Relaxed surfaces of CuHfZr (Fmmm)

Miller indices refer to the conventional cell with roughly a = 9.3 Å, b = 9.3 Å, c = 5.3 Å. A slab's termination, or an adsorbate's site, needn't be the most stable one. Unless it was free, the lattice is the bulk crystal's, which may come from another functional.

A (311) slab (8 Cu, 8 Hf and 8 Zr atoms, net moment 0.8 μB), relaxed in r2SCAN:
24
Lattice="5.1345 0 0 1.2657 8.2914 0 0 0 24.2331" pbc="T T F"
Cu 2.534 1.389 7.545
Zr 1.322 5.861 7.909
Hf 5.106 0.783 8.301
Hf 3.824 3.727 8.252
Zr 3.791 6.961 8.645
Cu 1.242 3.197 8.711
Cu 5.099 5.009 10.172
Zr 2.607 1.218 10.311
Hf 1.264 7.39 10.695
Hf 2.523 4.503 10.911
Zr 5.102 2.36 11.186
Cu 3.826 6.832 11.49
Cu 1.284 0.344 12.743
Zr 5.143 4.816 13.047
Hf 2.587 2.674 13.322
Hf 5.113 8.078 13.538
Zr 2.504 5.958 13.922
Cu 5.146 2.167 14.061
Cu 3.869 3.98 15.522
Zr 1.32 0.215 15.588
Hf 5.139 6.393 15.932
Hf 1.287 3.449 15.981
Zr 3.789 1.315 16.324
Cu 2.576 5.787 16.688

A (210) slab (10 Cu, 10 Hf and 10 Zr atoms, net moment 3.2 μB), relaxed in r2SCAN:
30
Lattice="5.1464 0 0 2.5732 10.1533 0 0 0 24.3581" pbc="T T F"
Zr 5.146 2.851 7.712
Hf 2.573 9.507 7.736
Cu 3.917 7.112 7.805
Cu 6.377 7.112 7.805
Zr 2.573 1.368 8.358
Hf 2.573 4.822 8.432
Zr 5.146 8.973 9.653
Hf 5.147 5.651 9.793
Cu 1.275 3.199 10.083
Cu 3.871 3.199 10.083
Hf 5.146 0.742 10.209
Zr 2.573 7.597 10.348
Zr 2.573 5.086 11.797
Hf 2.573 1.594 11.881
Cu 3.832 9.397 12.179
Cu 6.461 9.397 12.179
Hf 5.147 7.046 12.477
Zr 5.146 3.555 12.561
Zr 5.146 1.043 14.01
Hf 2.573 7.898 14.149
Cu 3.848 5.441 14.275
Cu 6.444 5.441 14.275
Hf 2.573 2.989 14.565
Zr 5.146 9.821 14.705
Hf 5.146 3.819 15.926
Zr 5.146 7.272 16
Cu 1.343 1.528 16.553
Cu 3.803 1.528 16.553
Zr 2.573 5.789 16.646
Hf 2.573 9.287 16.622
